Relaxed structures from a DFT study of these cases:
- (diethylamino)trimethylsilane adsorbed on bare TiN(100)
- the reaction SiMe3(NEt2) → C7H18NSi* + H* (by C-H scission, with the H going to the surface's N; SiMe3(NEt2) = (diethylamino)trimethylsilane) on bare TiN(100)
- the reaction SiMe3(NEt2) → SiMe3* + NEt2* (SiMe3(NEt2) = (diethylamino)trimethylsilane) on bare TiN(100)
- the reaction SiMe3(NEt2) → C7H18NSi* + H* (by C-H scission, on the surface's metal atoms; SiMe3(NEt2) = (diethylamino)trimethylsilane) on bare TiN(100)

They can include metastable forms and reference structures, such as a clean host or a free molecule. Learned potentials proposed many of the starting structures, and made any amorphous part.

A slab (C7H19N53SiTi52), relaxed in r2SCAN+rVV10 with the first 52 atoms held:
132
Lattice="10.77 0 0 0 10.77 0 0 0 27.5" pbc="T T F"
N 0 0 6
Ti 2.071 0.414 6
N 4.142 0.828 6
Ti 6.214 1.243 6
N 8.285 1.657 6
Ti 10.356 2.071 6
N 1.657 2.485 6
Ti 3.728 2.9 6
N 5.799 3.314 6
Ti 7.87 3.728 6
N 9.942 4.142 6
Ti 1.243 4.557 6
N 3.314 4.971 6
Ti 5.385 5.385 6
N 7.456 5.799 6
Ti 9.527 6.214 6
N 0.828 6.628 6
Ti 2.9 7.042 6
N 4.971 7.456 6
Ti 7.042 7.87 6
N 9.113 8.285 6
Ti 0.414 8.699 6
N 2.485 9.113 6
Ti 4.557 9.527 6
N 6.628 9.942 6
Ti 8.699 10.356 6
Ti 0 0 8.112
N 2.071 0.414 8.112
Ti 4.142 0.828 8.112
N 6.214 1.243 8.112
Ti 8.285 1.657 8.112
N 10.356 2.071 8.112
Ti 1.657 2.485 8.112
N 3.728 2.9 8.112
Ti 5.799 3.314 8.112
N 7.87 3.728 8.112
Ti 9.942 4.142 8.112
N 1.243 4.557 8.112
Ti 3.314 4.971 8.112
N 5.385 5.385 8.112
Ti 7.456 5.799 8.112
N 9.527 6.214 8.112
Ti 0.828 6.628 8.112
N 2.9 7.042 8.112
Ti 4.971 7.456 8.112
N 7.042 7.87 8.112
Ti 9.113 8.285 8.112
N 0.414 8.699 8.112
Ti 2.485 9.113 8.112
N 4.557 9.527 8.112
Ti 6.628 9.942 8.112
N 8.699 10.356 8.112
Ti 2.071 0.414 10.226
N 4.143 0.828 10.241
Ti 6.215 1.242 10.229
N 8.285 1.657 10.243
Ti 10.355 2.067 10.228
N 1.656 2.485 10.241
Ti 3.728 2.9 10.227
N 5.8 3.314 10.242
Ti 7.869 3.737 10.232
N 9.941 4.143 10.24
Ti 1.241 4.555 10.225
N 3.316 4.97 10.241
Ti 5.393 5.386 10.232
N 7.457 5.801 10.239
Ti 9.519 6.223 10.243
N 0.826 6.627 10.238
Ti 2.897 7.04 10.224
N 4.972 7.456 10.237
Ti 7.053 7.868 10.24
Ti 0.404 8.696 10.228
N 2.485 9.112 10.238
Ti 4.562 9.528 10.224
N 6.63 9.941 10.237
Ti 8.7 10.345 10.235
N 0 10.768 10.238
N 9.113 8.285 10.257
Ti 0.004 0 12.234
Ti 4.141 0.827 12.236
Ti 8.285 1.66 12.236
Ti 1.657 2.484 12.237
Ti 5.797 3.312 12.238
Ti 9.946 4.138 12.232
Ti 3.313 4.969 12.236
Ti 0.832 6.625 12.23
Ti 4.959 7.454 12.227
Ti 2.489 9.113 12.229
Ti 6.622 9.945 12.235
Ti 7.457 5.796 12.258
Ti 9.117 8.294 12.302
N 2.072 0.413 12.397
N 6.212 1.243 12.399
N 10.357 2.072 12.396
N 3.728 2.899 12.394
N 7.873 3.723 12.395
N 1.244 4.554 12.391
N 5.379 5.384 12.392
N 9.533 6.211 12.393
N 2.899 7.041 12.395
N 7.034 7.872 12.368
N 0.421 8.697 12.36
N 4.554 9.526 12.39
N 8.699 10.362 12.387
H 7.117 6.705 14.514
H 6.616 8.888 14.495
H 8.058 5.198 14.721
H 10.603 10.151 14.739
H 0.126 5.933 14.771
H 0.536 8.555 14.864
H 8.468 10.561 15.004
C 7.664 6.085 15.232
N 9.252 8.656 15.264
C 10.607 9.234 15.352
C 6.815 9.296 15.49
C 8.27 9.693 15.645
H 6.18 10.171 15.646
C 10.66 6.109 15.825
H 6.937 5.735 15.968
Si 9.065 7.06 16.02
H 6.504 8.532 16.207
H 10.534 5.122 16.281
H 0.752 6.582 16.299
H 1.335 10.081 16.634
C 0.36 9.6 16.739
H 8.433 10.018 16.682
H 10.476 10.297 17.264
H 0.492 8.718 17.366
C 8.68 7.216 17.852
H 7.759 7.775 18.035
H 8.539 6.219 18.278
H 9.479 7.705 18.411

A slab (C7H19N53SiTi52), relaxed in r2SCAN+rVV10 with the first 52 atoms held:
132
Lattice="10.77 0 0 0 10.77 0 0 0 27.5" pbc="T T F"
N 0 0 6
Ti 2.071 0.414 6
N 4.142 0.828 6
Ti 6.214 1.243 6
N 8.285 1.657 6
Ti 10.356 2.071 6
N 1.657 2.485 6
Ti 3.728 2.9 6
N 5.799 3.314 6
Ti 7.87 3.728 6
N 9.942 4.142 6
Ti 1.243 4.557 6
N 3.314 4.971 6
Ti 5.385 5.385 6
N 7.456 5.799 6
Ti 9.527 6.214 6
N 0.828 6.628 6
Ti 2.9 7.042 6
N 4.971 7.456 6
Ti 7.042 7.87 6
N 9.113 8.285 6
Ti 0.414 8.699 6
N 2.485 9.113 6
Ti 4.557 9.527 6
N 6.628 9.942 6
Ti 8.699 10.356 6
Ti 0 0 8.112
N 2.071 0.414 8.112
Ti 4.142 0.828 8.112
N 6.214 1.243 8.112
Ti 8.285 1.657 8.112
N 10.356 2.071 8.112
Ti 1.657 2.485 8.112
N 3.728 2.9 8.112
Ti 5.799 3.314 8.112
N 7.87 3.728 8.112
Ti 9.942 4.142 8.112
N 1.243 4.557 8.112
Ti 3.314 4.971 8.112
N 5.385 5.385 8.112
Ti 7.456 5.799 8.112
N 9.527 6.214 8.112
Ti 0.828 6.628 8.112
N 2.9 7.042 8.112
Ti 4.971 7.456 8.112
N 7.042 7.87 8.112
Ti 9.113 8.285 8.112
N 0.414 8.699 8.112
Ti 2.485 9.113 8.112
N 4.557 9.527 8.112
Ti 6.628 9.942 8.112
N 8.699 10.356 8.112
N 10.768 0 10.237
Ti 2.065 0.413 10.23
N 4.142 0.828 10.242
Ti 6.218 1.244 10.239
N 8.284 1.657 10.246
Ti 10.35 2.065 10.237
N 1.657 2.484 10.242
Ti 3.736 2.9 10.23
N 5.8 3.313 10.236
Ti 7.867 3.722 10.231
N 9.941 4.14 10.24
Ti 1.244 4.554 10.225
N 3.315 4.97 10.242
Ti 5.386 5.381 10.231
N 7.457 5.8 10.24
Ti 9.529 6.211 10.225
N 0.829 6.628 10.242
Ti 2.9 7.042 10.227
N 4.971 7.456 10.242
Ti 7.04 7.876 10.226
N 9.113 8.285 10.238
Ti 0.413 8.704 10.23
N 2.486 9.114 10.242
Ti 4.559 9.53 10.228
N 6.628 9.943 10.24
Ti 8.699 10.362 10.237
Ti 4.138 0.825 12.233
Ti 1.663 2.488 12.233
Ti 5.801 3.317 12.25
Ti 9.941 4.146 12.237
Ti 3.314 4.971 12.237
Ti 7.458 5.804 12.23
Ti 0.829 6.626 12.237
Ti 4.971 7.456 12.237
Ti 9.114 8.278 12.227
Ti 2.486 9.112 12.237
Ti 6.63 9.937 12.248
Ti 8.274 1.664 12.262
Ti -0.001 10.765 12.251
N 2.073 0.414 12.393
N 6.209 1.239 12.382
N 10.357 2.075 12.38
N 3.725 2.899 12.392
N 7.874 3.734 12.375
N 1.244 4.556 12.397
N 5.386 5.389 12.393
N 9.527 6.213 12.397
N 2.9 7.041 12.393
N 7.044 7.868 12.391
N 0.414 8.694 12.394
N 4.554 9.525 12.395
N 8.698 10.354 12.379
H 10.618 0.816 14.51
H 5.665 2.591 14.511
H 9.972 2.866 14.726
H 6.65 10.683 14.663
H 6.55 4.123 14.794
H 10.379 9.835 14.782
H 7.623 9.206 14.879
H 8.745 4.047 15.132
C 10.354 0.052 15.253
C 6.047 3.282 15.274
C 7.261 10.111 15.374
C 9.241 3.138 15.496
N 8.236 2.073 15.569
H 5.187 3.673 15.822
H 0.37 0.069 16.012
Si 8.669 0.428 15.99
C 6.984 2.519 16.2
H 6.602 9.796 16.186
H 6.449 1.642 16.58
H 10.63 4.311 16.662
C 9.981 3.441 16.795
H 10.61 2.599 17.091
H 7.204 3.137 17.082
H 9.296 3.657 17.617
C 8.784 0.154 17.844
H 8.968 9.866 18.052
H 9.595 0.726 18.299
H 7.855 0.425 18.354

A slab (C7H19N53SiTi52), relaxed in r2SCAN+rVV10 with the first 52 atoms held:
132
Lattice="10.77 0 0 0 10.77 0 0 0 27.5" pbc="T T F"
N 0 0 6
Ti 2.071 0.414 6
N 4.142 0.828 6
Ti 6.214 1.243 6
N 8.285 1.657 6
Ti 10.356 2.071 6
N 1.657 2.485 6
Ti 3.728 2.9 6
N 5.799 3.314 6
Ti 7.87 3.728 6
N 9.942 4.142 6
Ti 1.243 4.557 6
N 3.314 4.971 6
Ti 5.385 5.385 6
N 7.456 5.799 6
Ti 9.527 6.214 6
N 0.828 6.628 6
Ti 2.9 7.042 6
N 4.971 7.456 6
Ti 7.042 7.87 6
N 9.113 8.285 6
Ti 0.414 8.699 6
N 2.485 9.113 6
Ti 4.557 9.527 6
N 6.628 9.942 6
Ti 8.699 10.356 6
Ti 0 0 8.112
N 2.071 0.414 8.112
Ti 4.142 0.828 8.112
N 6.214 1.243 8.112
Ti 8.285 1.657 8.112
N 10.356 2.071 8.112
Ti 1.657 2.485 8.112
N 3.728 2.9 8.112
Ti 5.799 3.314 8.112
N 7.87 3.728 8.112
Ti 9.942 4.142 8.112
N 1.243 4.557 8.112
Ti 3.314 4.971 8.112
N 5.385 5.385 8.112
Ti 7.456 5.799 8.112
N 9.527 6.214 8.112
Ti 0.828 6.628 8.112
N 2.9 7.042 8.112
Ti 4.971 7.456 8.112
N 7.042 7.87 8.112
Ti 9.113 8.285 8.112
N 0.414 8.699 8.112
Ti 2.485 9.113 8.112
N 4.557 9.527 8.112
Ti 6.628 9.942 8.112
N 8.699 10.356 8.112
Ti 2.072 0.406 10.23
N 4.141 0.829 10.241
Ti 6.213 1.242 10.225
N 8.286 1.657 10.239
Ti 10.357 2.077 10.227
N 1.657 2.487 10.244
Ti 3.724 2.902 10.228
N 5.798 3.314 10.24
Ti 7.873 3.729 10.225
N 9.944 4.143 10.233
Ti 1.243 4.57 10.245
N 3.311 4.972 10.236
Ti 5.377 5.384 10.223
N 7.457 5.8 10.237
Ti 9.542 6.213 10.233
Ti 2.885 7.042 10.243
N 4.968 7.456 10.235
Ti 7.046 7.872 10.223
N 9.117 8.284 10.24
Ti 0.423 8.687 10.245
N 2.485 9.111 10.237
Ti 4.549 9.525 10.23
N 6.627 9.941 10.241
Ti 8.703 10.356 10.224
N 0.002 10.769 10.242
N 0.828 6.627 10.26
Ti 10.766 0.007 12.234
Ti 4.144 0.833 12.235
Ti 8.282 1.656 12.233
Ti 1.659 2.483 12.236
Ti 5.8 3.313 12.234
Ti 9.937 4.133 12.236
Ti 3.324 4.974 12.241
Ti 7.449 5.8 12.223
Ti 4.979 7.457 12.222
Ti 9.109 8.287 12.236
Ti 6.629 9.942 12.234
Ti 0.825 6.615 12.317
Ti 2.49 9.116 12.254
N 2.072 0.419 12.392
N 6.214 1.243 12.392
N 10.354 2.069 12.398
N 3.732 2.898 12.396
N 7.865 3.727 12.385
N 1.243 4.549 12.399
N 5.389 5.386 12.382
N 9.516 6.215 12.365
N 2.907 7.043 12.383
N 7.042 7.87 12.395
N 0.407 8.703 12.389
N 4.565 9.529 12.387
N 8.698 10.357 12.395
H 9.411 4.877 14.36
H 1.719 9.12 14.491
H 3.036 5.059 14.602
H 3.487 8.881 14.642
H 9.403 7.063 14.839
H 4.371 6.182 14.919
H 10.511 8.41 14.941
H 1.082 4.509 15.159
N 0.62 6.54 15.203
C 2.528 8.809 15.166
C 3.452 5.763 15.333
C 9.737 4.613 15.37
C 10.252 7.456 15.411
H 9.733 3.526 15.473
C 0.357 5.149 15.663
Si 2.199 7.08 15.808
H 8.973 5.016 16.038
H 2.549 9.546 15.973
H 3.727 5.161 16.203
H 0.54 5.05 16.744
C 9.812 7.7 16.852
H 8.87 8.255 16.855
H 9.65 6.767 17.395
H 10.543 8.286 17.407
C 2.311 7.168 17.684
H 3.368 7.28 17.947
H 1.78 8.016 18.117
H 1.957 6.259 18.176

A slab (C7H19N53SiTi52), relaxed in r2SCAN+rVV10 with the first 52 atoms held:
132
Lattice="10.77 0 0 0 10.77 0 0 0 27.5" pbc="T T F"
N 0 0 6
Ti 2.071 0.414 6
N 4.142 0.828 6
Ti 6.214 1.243 6
N 8.285 1.657 6
Ti 10.356 2.071 6
N 1.657 2.485 6
Ti 3.728 2.9 6
N 5.799 3.314 6
Ti 7.87 3.728 6
N 9.942 4.142 6
Ti 1.243 4.557 6
N 3.314 4.971 6
Ti 5.385 5.385 6
N 7.456 5.799 6
Ti 9.527 6.214 6
N 0.828 6.628 6
Ti 2.9 7.042 6
N 4.971 7.456 6
Ti 7.042 7.87 6
N 9.113 8.285 6
Ti 0.414 8.699 6
N 2.485 9.113 6
Ti 4.557 9.527 6
N 6.628 9.942 6
Ti 8.699 10.356 6
Ti 0 0 8.112
N 2.071 0.414 8.112
Ti 4.142 0.828 8.112
N 6.214 1.243 8.112
Ti 8.285 1.657 8.112
N 10.356 2.071 8.112
Ti 1.657 2.485 8.112
N 3.728 2.9 8.112
Ti 5.799 3.314 8.112
N 7.87 3.728 8.112
Ti 9.942 4.142 8.112
N 1.243 4.557 8.112
Ti 3.314 4.971 8.112
N 5.385 5.385 8.112
Ti 7.456 5.799 8.112
N 9.527 6.214 8.112
Ti 0.828 6.628 8.112
N 2.9 7.042 8.112
Ti 4.971 7.456 8.112
N 7.042 7.87 8.112
Ti 9.113 8.285 8.112
N 0.414 8.699 8.112
Ti 2.485 9.113 8.112
N 4.557 9.527 8.112
Ti 6.628 9.942 8.112
N 8.699 10.356 8.112
N 10.768 -0.001 10.232
Ti 2.064 0.413 10.23
N 4.142 0.828 10.24
Ti 6.217 1.244 10.223
N 8.285 1.656 10.242
Ti 10.355 2.063 10.229
N 1.657 2.486 10.239
Ti 3.728 2.901 10.224
N 5.8 3.314 10.24
Ti 7.87 3.738 10.229
N 9.941 4.144 10.242
Ti 1.239 4.556 10.223
N 3.314 4.972 10.241
Ti 5.394 5.388 10.233
N 7.457 5.801 10.235
Ti 9.517 6.226 10.243
N 0.826 6.629 10.242
Ti 2.898 7.041 10.224
N 4.974 7.457 10.237
Ti 7.056 7.866 10.242
Ti 0.4 8.702 10.238
N 2.483 9.112 10.238
Ti 4.56 9.528 10.221
N 6.63 9.941 10.238
Ti 8.707 10.343 10.24
N 9.113 8.285 10.26
Ti -0.001 0.008 12.245
Ti 4.142 0.828 12.234
Ti 8.281 1.661 12.233
Ti 1.661 2.486 12.233
Ti 5.797 3.309 12.234
Ti 9.947 4.136 12.232
Ti 3.313 4.971 12.235
Ti 0.831 6.624 12.236
Ti 4.967 7.46 12.227
Ti 2.494 9.113 12.226
Ti 6.625 9.948 12.23
Ti 7.455 5.792 12.257
Ti 9.105 8.287 12.312
N 2.076 0.415 12.39
N 6.212 1.244 12.394
N 10.356 2.075 12.394
N 3.728 2.899 12.392
N 7.871 3.722 12.388
N 1.245 4.556 12.395
N 5.377 5.383 12.388
N 9.537 6.208 12.391
N 2.9 7.043 12.394
N 7.034 7.871 12.385
N 0.424 8.695 12.367
N 4.555 9.528 12.386
N 8.694 10.362 12.391
H 0.287 9.966 14.312
H 8.35 5.681 14.509
H 6.572 5.923 14.553
H 6.204 9.131 14.62
H 0.466 7.953 14.783
H 10.453 0.761 14.946
C 7.496 5.947 15.145
H 8.498 10.296 15.099
H 10.276 6.556 15.197
N 9.234 8.359 15.245
C 10.628 10.479 15.181
C 10.475 7.593 15.485
C 9.329 9.799 15.602
C 6.32 8.792 15.651
H 7.404 5.154 15.891
Si 7.76 7.632 15.915
H 5.394 8.267 15.91
H 0.634 10.436 15.946
H 6.385 9.67 16.299
H 9.19 9.952 16.684
H 1.239 7.088 16.904
C 0.29 7.629 16.896
H 0.491 8.649 17.227
H 10.405 7.163 17.63
C 7.825 7.391 17.78
H 8.426 6.531 18.08
H 6.805 7.208 18.132
H 8.198 8.269 18.312

A slab (C7H19N53SiTi52), relaxed in r2SCAN+rVV10 with the first 52 atoms held:
132
Lattice="10.77 0 0 0 10.77 0 0 0 27.5" pbc="T T F"
N 0 0 6
Ti 2.071 0.414 6
N 4.142 0.828 6
Ti 6.214 1.243 6
N 8.285 1.657 6
Ti 10.356 2.071 6
N 1.657 2.485 6
Ti 3.728 2.9 6
N 5.799 3.314 6
Ti 7.87 3.728 6
N 9.942 4.142 6
Ti 1.243 4.557 6
N 3.314 4.971 6
Ti 5.385 5.385 6
N 7.456 5.799 6
Ti 9.527 6.214 6
N 0.828 6.628 6
Ti 2.9 7.042 6
N 4.971 7.456 6
Ti 7.042 7.87 6
N 9.113 8.285 6
Ti 0.414 8.699 6
N 2.485 9.113 6
Ti 4.557 9.527 6
N 6.628 9.942 6
Ti 8.699 10.356 6
Ti 0 0 8.112
N 2.071 0.414 8.112
Ti 4.142 0.828 8.112
N 6.214 1.243 8.112
Ti 8.285 1.657 8.112
N 10.356 2.071 8.112
Ti 1.657 2.485 8.112
N 3.728 2.9 8.112
Ti 5.799 3.314 8.112
N 7.87 3.728 8.112
Ti 9.942 4.142 8.112
N 1.243 4.557 8.112
Ti 3.314 4.971 8.112
N 5.385 5.385 8.112
Ti 7.456 5.799 8.112
N 9.527 6.214 8.112
Ti 0.828 6.628 8.112
N 2.9 7.042 8.112
Ti 4.971 7.456 8.112
N 7.042 7.87 8.112
Ti 9.113 8.285 8.112
N 0.414 8.699 8.112
Ti 2.485 9.113 8.112
N 4.557 9.527 8.112
Ti 6.628 9.942 8.112
N 8.699 10.356 8.112
Ti 2.065 0.413 10.231
N 4.141 0.828 10.242
Ti 6.215 1.24 10.228
N 8.285 1.656 10.238
Ti 10.357 2.061 10.229
N 1.656 2.485 10.241
Ti 3.728 2.899 10.226
N 5.8 3.314 10.241
Ti 7.869 3.733 10.228
N 9.942 4.142 10.24
Ti 1.243 4.555 10.226
N 3.315 4.971 10.24
Ti 5.387 5.387 10.228
N 7.457 5.801 10.236
Ti 9.524 6.224 10.23
N 0.827 6.628 10.238
Ti 2.897 7.042 10.223
N 4.972 7.458 10.239
Ti 7.052 7.875 10.237
Ti 0.402 8.702 10.24
N 2.484 9.114 10.239
Ti 4.562 9.53 10.227
N 6.631 9.942 10.239
Ti 8.703 10.344 10.243
N -0.001 10.768 10.238
N 9.113 8.284 10.256
Ti 4.142 0.828 12.237
Ti 8.281 1.667 12.228
Ti 1.658 2.485 12.237
Ti 5.797 3.315 12.237
Ti 9.943 4.14 12.231
Ti 3.315 4.971 12.236
Ti 7.454 5.794 12.236
Ti 0.837 6.623 12.229
Ti 4.963 7.456 12.229
Ti 2.491 9.116 12.23
Ti 6.629 9.95 12.243
Ti 10.764 0.004 12.251
Ti 9.121 8.266 12.305
N 2.074 0.416 12.395
N 6.213 1.248 12.393
N 10.354 2.075 12.391
N 3.728 2.901 12.393
N 7.871 3.728 12.398
N 1.244 4.555 12.396
N 5.383 5.387 12.399
N 9.532 6.204 12.372
N 2.9 7.042 12.392
N 7.036 7.872 12.365
N 0.422 8.695 12.38
N 4.555 9.528 12.394
N 8.695 10.359 12.385
H 0.084 10.07 14.527
H 7.095 7.34 14.631
H 8.183 5.963 14.748
H 1.07 8.181 14.714
H 6.687 9.356 14.657
H 9.79 0.705 14.81
H 10.335 6.169 14.87
H 7.171 0.253 15.017
C 7.888 6.905 15.238
N 9.073 7.792 15.173
C 10.217 10.575 15.262
C 7.15 10.004 15.412
C 10.249 6.994 15.59
C 0.81 7.722 15.669
H 1.587 6.997 15.918
Si 8.872 9.41 15.874
H 0.106 0.123 16.074
H 6.475 9.999 16.272
H 0.822 8.496 16.438
H 6.57 5.799 16.523
H 10.055 6.529 16.567
C 7.33 6.578 16.621
H 6.85 7.448 17.07
H 8.092 6.213 17.312
C 9.011 9.404 17.748
H 9.962 8.985 18.087
H 8.967 10.435 18.113
H 8.21 8.848 18.236

A slab (C7H19N53SiTi52), relaxed in r2SCAN+rVV10 with the first 52 atoms held:
132
Lattice="10.77 0 0 0 10.77 0 0 0 27.5" pbc="T T F"
N 0 0 6
Ti 2.071 0.414 6
N 4.142 0.828 6
Ti 6.214 1.243 6
N 8.285 1.657 6
Ti 10.356 2.071 6
N 1.657 2.485 6
Ti 3.728 2.9 6
N 5.799 3.314 6
Ti 7.87 3.728 6
N 9.942 4.142 6
Ti 1.243 4.557 6
N 3.314 4.971 6
Ti 5.385 5.385 6
N 7.456 5.799 6
Ti 9.527 6.214 6
N 0.828 6.628 6
Ti 2.9 7.042 6
N 4.971 7.456 6
Ti 7.042 7.87 6
N 9.113 8.285 6
Ti 0.414 8.699 6
N 2.485 9.113 6
Ti 4.557 9.527 6
N 6.628 9.942 6
Ti 8.699 10.356 6
Ti 0 0 8.112
N 2.071 0.414 8.112
Ti 4.142 0.828 8.112
N 6.214 1.243 8.112
Ti 8.285 1.657 8.112
N 10.356 2.071 8.112
Ti 1.657 2.485 8.112
N 3.728 2.9 8.112
Ti 5.799 3.314 8.112
N 7.87 3.728 8.112
Ti 9.942 4.142 8.112
N 1.243 4.557 8.112
Ti 3.314 4.971 8.112
N 5.385 5.385 8.112
Ti 7.456 5.799 8.112
N 9.527 6.214 8.112
Ti 0.828 6.628 8.112
N 2.9 7.042 8.112
Ti 4.971 7.456 8.112
N 7.042 7.87 8.112
Ti 9.113 8.285 8.112
N 0.414 8.699 8.112
Ti 2.485 9.113 8.112
N 4.557 9.527 8.112
Ti 6.628 9.942 8.112
N 8.699 10.356 8.112
Ti 2.069 0.412 10.228
N 4.142 0.828 10.242
Ti 6.215 1.237 10.231
N 8.285 1.656 10.237
Ti 10.357 2.066 10.226
N 1.657 2.486 10.242
Ti 3.728 2.9 10.227
N 5.799 3.314 10.242
Ti 7.869 3.731 10.225
N 9.941 4.142 10.239
Ti 1.241 4.561 10.23
N 3.313 4.971 10.241
Ti 5.384 5.388 10.226
N 7.456 5.801 10.24
Ti 9.531 6.22 10.232
N 0.827 6.628 10.235
Ti 2.892 7.042 10.23
N 4.97 7.457 10.242
Ti 7.048 7.877 10.237
N 9.114 8.284 10.248
Ti 0.408 8.697 10.24
N 2.485 9.113 10.242
Ti 4.564 9.529 10.23
N 6.63 9.941 10.237
Ti 8.699 10.349 10.238
N 0 10.768 10.24
Ti 10.767 0.005 12.248
Ti 4.141 0.83 12.237
Ti 8.284 1.664 12.227
Ti 1.657 2.486 12.237
Ti 5.799 3.315 12.236
Ti 9.94 4.137 12.229
Ti 3.313 4.97 12.237
Ti 7.456 5.796 12.236
Ti 0.827 6.624 12.25
Ti 4.964 7.454 12.233
Ti 2.49 9.117 12.233
Ti 9.123 8.277 12.269
Ti 6.628 9.947 12.251
N 2.074 0.417 12.394
N 6.213 1.248 12.393
N 10.353 2.074 12.391
N 3.727 2.9 12.393
N 7.87 3.728 12.395
N 1.242 4.552 12.393
N 5.384 5.385 12.396
N 9.524 6.206 12.374
N 2.903 7.043 12.392
N 7.04 7.866 12.379
N 0.419 8.703 12.382
N 4.554 9.527 12.392
N 8.699 10.358 12.38
H 0.974 7.345 14.495
H 6.75 9.117 14.495
H 7.406 7.06 14.705
H 10.725 10.057 14.667
H 6.982 0.1 14.771
H 0.081 5.815 14.78
H 9.736 0.751 14.889
H 8.644 5.888 15.107
C 7.013 9.881 15.239
C 0.577 6.662 15.258
C 10.101 10.614 15.378
C 8.147 6.796 15.469
N 9.148 7.869 15.52
H 1.428 6.277 15.823
Si 8.699 9.506 15.97
H 6.227 9.859 15.998
H 10.75 0.156 16.201
C 10.399 7.436 16.164
H 0.16 8.319 16.535
H 6.771 5.628 16.655
C 7.419 6.499 16.777
H 10.175 6.831 17.053
H 6.791 7.341 17.076
H 8.112 6.288 17.594
C 8.583 9.75 17.829
H 8.403 0.037 18.05
H 7.768 9.177 18.276
H 9.509 9.47 18.337

A slab (C7H19N53SiTi52), relaxed in r2SCAN+rVV10 with the first 52 atoms held:
132
Lattice="10.77 0 0 0 10.77 0 0 0 27.5" pbc="T T F"
N 0 0 6
Ti 2.071 0.414 6
N 4.142 0.828 6
Ti 6.214 1.243 6
N 8.285 1.657 6
Ti 10.356 2.071 6
N 1.657 2.485 6
Ti 3.728 2.9 6
N 5.799 3.314 6
Ti 7.87 3.728 6
N 9.942 4.142 6
Ti 1.243 4.557 6
N 3.314 4.971 6
Ti 5.385 5.385 6
N 7.456 5.799 6
Ti 9.527 6.214 6
N 0.828 6.628 6
Ti 2.9 7.042 6
N 4.971 7.456 6
Ti 7.042 7.87 6
N 9.113 8.285 6
Ti 0.414 8.699 6
N 2.485 9.113 6
Ti 4.557 9.527 6
N 6.628 9.942 6
Ti 8.699 10.356 6
Ti 0 0 8.112
N 2.071 0.414 8.112
Ti 4.142 0.828 8.112
N 6.214 1.243 8.112
Ti 8.285 1.657 8.112
N 10.356 2.071 8.112
Ti 1.657 2.485 8.112
N 3.728 2.9 8.112
Ti 5.799 3.314 8.112
N 7.87 3.728 8.112
Ti 9.942 4.142 8.112
N 1.243 4.557 8.112
Ti 3.314 4.971 8.112
N 5.385 5.385 8.112
Ti 7.456 5.799 8.112
N 9.527 6.214 8.112
Ti 0.828 6.628 8.112
N 2.9 7.042 8.112
Ti 4.971 7.456 8.112
N 7.042 7.87 8.112
Ti 9.113 8.285 8.112
N 0.414 8.699 8.112
Ti 2.485 9.113 8.112
N 4.557 9.527 8.112
Ti 6.628 9.942 8.112
N 8.699 10.356 8.112
Ti 2.037 0.41 10.23
N 4.142 0.828 10.238
Ti 6.236 1.251 10.247
Ti 10.347 2.044 10.247
N 1.656 2.483 10.239
Ti 3.733 2.9 10.23
N 5.802 3.314 10.229
Ti 7.876 3.709 10.237
N 9.944 4.134 10.24
Ti 1.241 4.548 10.226
N 3.315 4.971 10.234
Ti 5.388 5.381 10.221
N 7.457 5.798 10.233
Ti 9.529 6.206 10.231
N 0.828 6.631 10.235
Ti 2.9 7.043 10.217
N 4.971 7.457 10.234
Ti 7.038 7.877 10.21
N 9.111 8.287 10.237
Ti 0.409 8.718 10.221
N 2.485 9.114 10.237
Ti 4.556 9.53 10.214
N 6.633 9.946 10.234
Ti 8.721 10.383 10.243
N 8.287 1.659 10.266
N 10.767 10.768 10.261
Ti 4.164 0.813 12.224
Ti 1.759 2.506 12.221
Ti 5.773 3.328 12.248
Ti 9.935 4.241 12.233
Ti 3.315 4.995 12.228
Ti 7.44 5.813 12.219
Ti 0.838 6.645 12.226
Ti 4.971 7.459 12.228
Ti 9.094 8.256 12.229
Ti 2.511 9.111 12.23
Ti 6.622 9.919 12.226
Ti 8.173 1.655 12.341
N 2.084 0.418 12.362
N 6.199 1.232 12.407
N 3.731 2.904 12.4
N 7.866 3.746 12.353
N 1.249 4.561 12.393
N 5.383 5.397 12.387
N 9.521 6.222 12.413
N 2.905 7.043 12.387
N 7.035 7.868 12.375
N 0.42 8.681 12.389
N 4.554 9.52 12.389
N 8.688 10.346 12.356
Ti 0.008 10.634 12.417
N 10.359 2.128 12.451
H 10.418 1.797 13.426
H 5.265 2.837 14.469
H 8.888 3.796 14.519
H 6.721 3.87 14.597
C 10.728 0.08 14.66
H 7.142 9.793 14.671
H 0.309 9.843 14.931
H 0.736 0.759 15.037
N 8.299 1.816 14.961
C 6.109 3.126 15.11
H 8.476 8.736 15.108
H 6.398 0.999 15.206
H 10.157 2.773 15.184
C 9.098 3.033 15.285
C 7.943 9.648 15.399
C 6.926 1.897 15.525
Si 9.148 0.319 15.552
H 5.659 3.625 15.971
H 7.458 9.446 16.358
H 6.976 1.862 16.621
C 8.891 3.686 16.649
H 9.596 4.516 16.739
H 7.889 4.1 16.756
C 9.446 0.46 17.411
H 9.07 3.002 17.475
H 10.248 1.16 17.655
H 9.776 10.243 17.753
H 8.562 0.724 17.997
